Relaxed structures: I4/mcm Mo5Si3(101) on P-6m2 WC(11-20)

1 cell of Mo5Si3(101) on 4 of WC(11-20), with [11-1] along [1-102]; the film is strained by +4.9% and +4.5% in the plane and −3.2% along its normal. The learned potential PET-MAD placed the film on the substrate, for up to three pairs of terminations. DFT then relaxed up to 6 Å on each side of the interface, with the rest of the substrate held and the rest of the film rigid, and the same atoms of each slab alone.

The interface (32 C, 30 Mo, 18 Si and 32 W atoms), relaxed in r2SCAN+rVV10:
112
Lattice="5.6658 5.0315 0 -5.6658 5.0315 0 0 0 35.84" pbc="T T F"
W 0 2.423 6.642
W -2.833 7.454 6.642
W 0 7.454 6.642
W 2.833 7.454 6.642
C -4.248 5.992 6.674
C -1.415 5.992 6.674
C 1.417 5.992 6.674
C 4.25 5.992 6.674
W 0.001 0.006 7.939
W -2.832 5.037 7.939
W 0.001 5.037 7.939
W 2.834 5.037 7.939
C -1.417 3.365 7.97
C 1.415 3.365 7.97
C -1.417 8.396 7.97
C 1.415 8.396 7.97
W -2.833 2.526 9.44
W 0 2.526 9.44
W 2.833 2.526 9.44
C -4.251 5.867 9.44
C -1.418 5.867 9.44
C 1.415 5.867 9.44
C 4.248 5.867 9.44
W 0 7.557 9.44
C -1.419 3.351 10.889
C 1.414 3.351 10.889
W -5.665 5.031 10.884
W -2.832 5.031 10.884
W 0.001 5.031 10.884
W 2.834 5.031 10.884
C -1.419 8.382 10.889
C 1.414 8.382 10.889
W -2.831 2.516 12.345
W 2.831 2.515 12.342
C -4.254 5.875 12.334
C -1.417 5.873 12.329
C 1.42 5.875 12.33
C 4.252 5.876 12.338
W 0 7.547 12.342
W -0.002 2.515 12.351
W -0.006 0.008 13.8
C -1.416 3.348 13.816
C 1.414 3.348 13.809
W -2.834 5.029 13.765
W 0.002 5.024 13.773
W 2.835 5.034 13.776
C -1.411 8.39 13.794
C 1.414 8.39 13.798
C -1.399 5.879 15.21
C 1.426 5.891 15.215
W 0.001 7.542 15.247
W -2.835 2.529 15.287
W 0.002 2.514 15.313
W 2.831 2.519 15.261
C -4.304 5.883 15.26
C 4.277 5.873 15.284
W -2.843 5.043 16.549
W 0.042 5.01 16.627
W 2.806 5.011 16.6
C -1.44 8.432 16.585
C 1.434 8.399 16.656
W -0.008 10.044 16.746
C -1.438 3.429 16.823
C 1.443 3.356 16.758
Si 0.056 7.175 18.071
Mo 0.028 2.651 18.32
Mo -3.025 2.801 18.327
Mo 3.124 2.876 18.299
Si 3.966 5.681 18.591
Mo -1.465 4.918 18.727
Si -3.876 5.683 18.7
Mo 1.467 5.154 19.272
Mo 0.036 9.506 19.979
Si 1.412 7.347 20.546
Mo 1.381 2.268 20.573
Si -0.448 3.958 20.643
Mo -1.085 6.745 20.648
Si 3.358 4.011 20.834
Mo -1.636 1.498 20.887
Mo -2.962 4.529 21.166
Mo 1.385 5.08 22.121
Si 0.563 0.587 22.383
Mo -3.021 7.311 22.707
Si 2.582 7.368 22.739
Mo 0.051 8.141 22.675
Mo -0.418 3.023 22.926
Si -0.957 5.616 23.071
Mo 3.918 5.041 23.472
Mo -3.142 4.556 24.125
Si 1.729 3.982 24.522
Mo 1.182 6.542 24.749
Si -1.819 2.25 24.839
Mo 0.77 1.476 24.948
Mo -1.845 7.33 24.865
Si 0.228 9.019 25.23
Mo -0.595 4.544 25.571
Mo 3.748 5.082 26.366
Si -2.754 5.564 26.609
Mo -3.282 3.018 26.772
Si -0.583 2.287 26.945
Mo 1.96 2.983 27.061
Si 1.339 5.656 27.111
Mo -0.645 7.318 27.062
Mo -5.023 5.066 27.788
Mo -0.747 4.484 28.297
Mo 3.55 6.614 28.738
Si 4.301 3.954 28.917
Mo -2.658 6.647 28.938
Mo 0.73 7.217 29.046
Si 0.481 2.27 29.212
Si -3.108 4.009 29.195
Mo 1.868 4.468 29.181

The strained slab of I4/mcm Mo5Si3(101) alone (30 Mo and 18 Si atoms), relaxed in r2SCAN+rVV10:
48
Lattice="5.6658 5.0315 0 -5.6658 5.0315 0 0 0 24" pbc="T T F"
Mo -1.028 4.95 6.624
Si 3.909 5.506 6.594
Si 0.274 7.195 6.557
Mo 0.023 2.36 6.722
Si -3.45 5.486 6.926
Mo -2.296 7.937 6.861
Mo -2.837 2.85 7.042
Mo 1.529 5.025 7.53
Mo 0.141 9.453 8.059
Mo 1.416 2.146 8.695
Si -0.547 3.813 8.72
Mo -1.216 6.49 8.686
Si 1.321 7.236 8.846
Mo 4.02 6.478 9.014
Si 3.491 3.936 9.18
Mo -2.92 4.45 9.475
Mo 1.359 4.952 10.245
Si 0.545 0.504 10.527
Mo -0.021 8.095 10.843
Mo -3.052 7.215 10.935
Si 2.574 7.245 10.949
Mo -0.395 2.922 11.088
Si -0.976 5.513 11.264
Mo 3.899 4.938 11.665
Mo -3.161 4.453 12.318
Si 1.71 3.879 12.715
Mo 1.163 6.439 12.942
Si -1.839 2.147 13.032
Mo 0.751 1.373 13.141
Mo -1.863 7.227 13.058
Si 0.209 8.916 13.423
Mo -0.614 4.441 13.764
Mo 3.729 4.979 14.559
Si -2.773 5.461 14.802
Mo 2.364 7.946 14.965
Si -0.602 2.184 15.138
Mo 1.94 2.88 15.254
Si 1.32 5.553 15.303
Mo -0.664 7.215 15.255
Mo -5.042 4.963 15.981
Mo -0.766 4.381 16.49
Mo 3.531 6.511 16.931
Si 4.282 3.851 17.109
Mo -2.677 6.544 17.13
Mo 0.711 7.114 17.238
Si 0.462 2.167 17.405
Si -3.127 3.906 17.387
Mo 1.849 4.365 17.373

The interface (32 C, 30 Mo, 18 Si and 32 W atoms), relaxed in r2SCAN+rVV10:
112
Lattice="5.6658 5.0315 0 -5.6658 5.0315 0 0 0 36" pbc="T T F"
W 0 2.423 6.55
C -4.248 5.992 6.583
C -1.415 5.992 6.583
C 1.417 5.992 6.583
C 4.25 5.992 6.583
W -2.833 7.454 6.55
W 0 7.454 6.55
W 2.833 7.454 6.55
W 0.001 0.006 7.847
W -2.832 5.037 7.847
W 0.001 5.037 7.847
W 2.834 5.037 7.847
C -1.417 3.365 7.878
C 1.415 3.365 7.878
C -1.417 8.396 7.878
C 1.415 8.396 7.878
W -2.833 2.526 9.348
W 0 2.526 9.348
W 2.833 2.526 9.348
C -4.251 5.867 9.348
C -1.418 5.867 9.348
C 1.415 5.867 9.348
C 4.248 5.867 9.348
W 0 7.557 9.348
C -1.419 3.351 10.797
C 1.414 3.351 10.797
W -5.665 5.031 10.793
W -2.832 5.031 10.793
W 0.001 5.031 10.793
W 2.834 5.031 10.793
C -1.419 8.382 10.797
C 1.414 8.382 10.797
W 2.83 2.516 12.247
C -4.254 5.873 12.246
C -1.418 5.873 12.237
C 1.418 5.877 12.239
C 4.252 5.877 12.243
W 0.001 7.547 12.249
W -2.831 2.518 12.257
W -0.002 2.518 12.26
W 0.002 0.01 13.7
C -1.411 3.355 13.725
C 1.405 3.356 13.707
W -2.834 5.025 13.688
W -0.003 5.032 13.693
W 2.832 5.037 13.675
C -1.417 8.391 13.682
C 1.422 8.39 13.713
W 2.829 2.518 15.139
C -1.418 5.873 15.121
W 0.007 7.548 15.143
W -2.833 2.529 15.204
W 0.003 2.528 15.224
C -4.277 5.891 15.181
C 1.42 5.881 15.151
C 4.264 5.894 15.151
C -1.4 8.532 16.302
W -2.858 5.005 16.53
W 2.823 4.988 16.495
C 1.403 3.453 16.6
W 0.02 5.026 16.58
C 1.419 8.439 16.642
W 0.003 10.053 16.62
C -1.436 3.404 16.678
Mo -1.415 7.218 17.763
Mo 3.149 7.152 18.072
Si -3.608 6.252 18.622
Mo 1.587 3.777 18.776
Mo -1.491 4.475 18.761
Si 4.124 4.682 18.783
Mo 1.156 8.775 18.926
Si 0.642 6.23 19.038
Mo -0.199 1.819 19.634
Mo -1.596 7.326 20.369
Si -2.363 2.912 20.683
Mo -0.296 4.616 20.916
Mo 2.753 5.386 20.865
Si -0.302 9.595 20.919
Mo -3.331 5.366 21.095
Si 1.748 2.9 21.301
Mo 1.007 7.344 21.635
Mo -0.411 1.816 22.365
Si -1.17 6.272 22.758
Mo 3.946 3.817 22.953
Si -4.775 4.588 23.06
Mo 0.889 4.582 23.062
Mo -2.154 3.812 23.165
Si 2.961 6.284 23.389
Mo -3.496 6.859 23.791
Mo 0.775 7.344 24.444
Si -0.019 2.887 24.84
Si -3.567 4.592 25.134
Mo 5.107 5.353 25.071
Mo 2.074 4.584 25.181
Mo -0.961 5.364 25.265
Si -1.529 7.902 25.517
Mo -2.342 2.311 25.9
Mo 1.94 1.786 26.563
Si 1.124 6.313 26.946
Mo 0.614 8.872 27.052
Si -2.35 4.616 27.234
Mo 0.193 3.831 27.381
Mo 3.295 4.558 27.355
Si -0.361 1.254 27.646
Mo -1.208 6.862 28.07
Mo -2.548 2.422 28.474
Si 2.269 2.81 29.034
Mo -3.94 5.155 29.016
Mo 1.261 5.206 29.214
Mo 4.635 4.462 29.313
Si -1.294 4.603 29.431
Si 0.798 7.759 29.456

The strained slab of I4/mcm Mo5Si3(101) alone (30 Mo and 18 Si atoms), relaxed in r2SCAN+rVV10:
48
Lattice="5.6658 5.0315 0 -5.6658 5.0315 0 0 0 25.6" pbc="T T F"
Mo -1.592 7.391 7.075
Si 4.221 4.772 7.638
Si -3.747 6.223 7.661
Mo -1.817 4.594 7.935
Mo 2.748 6.838 7.852
Mo 1.751 3.852 8.037
Si 0.363 6.126 8.019
Mo 0.982 8.74 8.2
Mo -0.3 1.77 8.749
Mo -1.667 7.339 9.435
Si -2.319 2.965 9.901
Mo 2.736 5.261 9.923
Mo -0.352 4.615 9.969
Si -0.378 9.611 10.06
Mo -3.396 5.343 10.219
Si 1.662 2.849 10.396
Mo 0.956 7.333 10.657
Mo -0.405 1.804 11.502
Si -1.175 6.243 11.853
Mo 3.947 3.772 12.099
Si -4.793 4.58 12.176
Mo 0.87 4.573 12.178
Mo -2.172 3.804 12.282
Si 2.942 6.275 12.506
Mo -3.514 6.85 12.907
Mo 0.757 7.335 13.56
Si -0.038 2.878 13.957
Mo 5.088 5.345 14.188
Si -3.586 4.584 14.251
Mo 2.056 4.576 14.297
Mo -0.979 5.356 14.381
Si -1.547 7.894 14.633
Mo -2.36 2.303 15.016
Mo 1.922 1.778 15.679
Si 1.106 6.305 16.062
Mo 0.596 8.863 16.168
Si -2.368 4.607 16.351
Mo 0.174 3.822 16.497
Mo 3.276 4.55 16.471
Si -0.379 1.246 16.762
Mo -1.226 6.854 17.186
Mo -2.567 2.413 17.59
Mo -3.958 5.147 18.132
Si 2.251 2.801 18.151
Mo 1.242 5.197 18.33
Mo 4.617 4.453 18.43
Si -1.313 4.594 18.547
Si 0.779 7.751 18.573

The interface (32 C, 30 Mo, 18 Si and 32 W atoms), relaxed in r2SCAN+rVV10:
112
Lattice="5.6658 5.0315 0 -5.6658 5.0315 0 0 0 38.4" pbc="T T F"
W 0 2.423 7.62
W -2.833 7.454 7.62
W 0 7.454 7.62
W 2.833 7.454 7.62
C -4.248 5.992 7.652
C -1.415 5.992 7.652
C 1.417 5.992 7.652
C 4.25 5.992 7.652
W 0.001 0.006 8.916
C -1.417 3.365 8.948
C 1.415 3.365 8.948
W -2.832 5.037 8.916
W 0.001 5.037 8.916
W 2.834 5.037 8.916
C -1.417 8.396 8.948
C 1.415 8.396 8.948
W -2.833 2.526 10.418
W 0 2.526 10.418
W 2.833 2.526 10.418
C -4.251 5.867 10.418
C -1.418 5.867 10.418
C 1.415 5.867 10.418
C 4.248 5.867 10.418
W 0 7.557 10.418
C -1.419 3.351 11.867
C 1.414 3.351 11.867
W -5.665 5.031 11.862
W -2.832 5.031 11.862
W 0.001 5.031 11.862
W 2.834 5.031 11.862
C -1.419 8.382 11.867
C 1.414 8.382 11.867
W 0 2.515 13.32
W 2.834 2.517 13.322
C -4.249 5.874 13.312
C -1.415 5.877 13.312
C 1.415 5.873 13.314
C 4.25 5.873 13.31
W -0.002 7.548 13.325
W 2.831 7.546 13.315
W -2.834 5.035 14.749
W 0 -0.001 14.767
C -1.412 3.361 14.76
C 1.418 3.355 14.784
W -0.001 5.038 14.77
W 2.835 5.031 14.756
C -1.417 8.386 14.787
C 1.412 8.384 14.778
W -2.836 2.525 16.226
W 0.005 2.515 16.218
C -4.27 5.878 16.224
C -1.396 5.878 16.238
C 4.267 5.899 16.204
W 2.837 2.528 16.256
C 1.391 5.851 16.258
W 0.005 7.543 16.258
C -1.452 3.439 17.495
W -2.865 5.005 17.557
W 2.854 5.037 17.578
C 1.458 3.376 17.672
W -0.022 5.012 17.709
W 5.66 5.035 17.696
C -1.41 8.448 17.723
C 1.412 8.396 17.708
Si 0.282 2.29 18.976
Mo -2.437 2.836 19.232
Mo 0.005 7.542 19.163
Mo 2.855 2.917 19.34
Si -1.71 5.59 19.568
Si 2.134 5.62 19.809
Mo -4.199 5.15 20.115
Mo 0.125 4.48 20.793
Si -0.718 9.041 21.074
Mo -1.245 1.496 21.268
Si 1.331 2.283 21.389
Mo 1.276 7.383 21.411
Si -2.24 3.996 21.727
Mo -1.68 6.647 21.744
Mo 2.687 4.543 22.158
Mo -4.393 5.059 22.907
Si 0.453 5.638 23.203
Mo -0.1 3.091 23.411
Mo 2.511 7.335 23.516
Si 2.466 2.321 23.574
Mo -0.514 8.172 23.676
Si 4.594 5.677 23.853
Mo -1.841 5.068 24.275
Mo 2.43 4.583 24.928
Si -4.03 4.009 25.325
Mo 1.089 1.537 25.552
Mo -1.956 2.311 25.654
Si -1.958 7.344 25.657
Mo 0.666 6.567 25.759
Si 0.095 3.997 25.95
Mo 4.997 4.579 26.354
Mo -2.021 5.099 27.17
Si 2.886 5.614 27.42
Mo 2.301 3.072 27.614
Mo -0.708 2.33 27.845
Si -0.71 7.371 27.756
Si -4.402 5.706 27.938
Mo 1.85 8.022 27.873
Mo 0.56 5.074 28.422
Mo 4.859 4.562 29.091
Mo -2.143 6.597 29.605
Si -1.517 3.891 29.692
Mo 2.806 6.622 29.8
Mo 0.705 2.368 29.871
Mo -3.87 4.552 30.006
Si 0.355 7.452 30.058
Si 2.618 4.013 30.159
Mo 0.431 5.063 30.807

The strained slab of I4/mcm Mo5Si3(101) alone (30 Mo and 18 Si atoms), relaxed in r2SCAN+rVV10:
48
Lattice="5.6658 5.0315 0 -5.6658 5.0315 0 0 0 25.6" pbc="T T F"
Si -1.914 5.395 7.015
Si 0.197 2.266 7.053
Mo -0.142 7.181 7.149
Mo -2.34 2.87 7.285
Si 2.412 5.446 7.427
Mo 2.844 2.825 7.452
Mo -4.216 5.187 8.031
Mo 0.136 4.569 8.415
Si -0.688 8.984 8.841
Mo 1.33 7.225 9.018
Mo -1.265 1.487 9.107
Si 1.28 2.332 9.242
Mo -1.686 6.541 9.425
Si -2.189 3.997 9.55
Mo 2.711 4.504 9.884
Mo -4.389 5.009 10.594
Si 0.483 5.604 10.927
Mo -0.082 3.111 11.2
Si 2.512 2.264 11.347
Mo 2.53 7.309 11.277
Mo -0.498 8.056 11.412
Si 4.611 5.613 11.639
Mo -1.838 5.013 12.041
Mo 2.433 4.527 12.694
Si -4.028 3.953 13.091
Mo 1.091 1.482 13.318
Mo -1.953 2.256 13.42
Si -1.955 7.288 13.423
Mo 0.669 6.511 13.525
Si 0.097 3.942 13.716
Mo 4.999 4.523 14.121
Mo -2.018 5.043 14.936
Si 2.888 5.558 15.187
Mo 2.304 3.016 15.38
Si -0.707 7.316 15.522
Mo -0.706 2.274 15.611
Mo 1.853 7.966 15.639
Si -4.4 5.65 15.704
Mo 0.562 5.018 16.188
Mo 4.862 4.506 16.857
Mo -2.14 6.541 17.371
Si -1.514 3.835 17.458
Mo 0.707 2.312 17.637
Mo 2.809 6.566 17.567
Mo -3.867 4.496 17.772
Si 0.358 7.397 17.824
Si 2.62 3.957 17.926
Mo 0.433 5.007 18.573
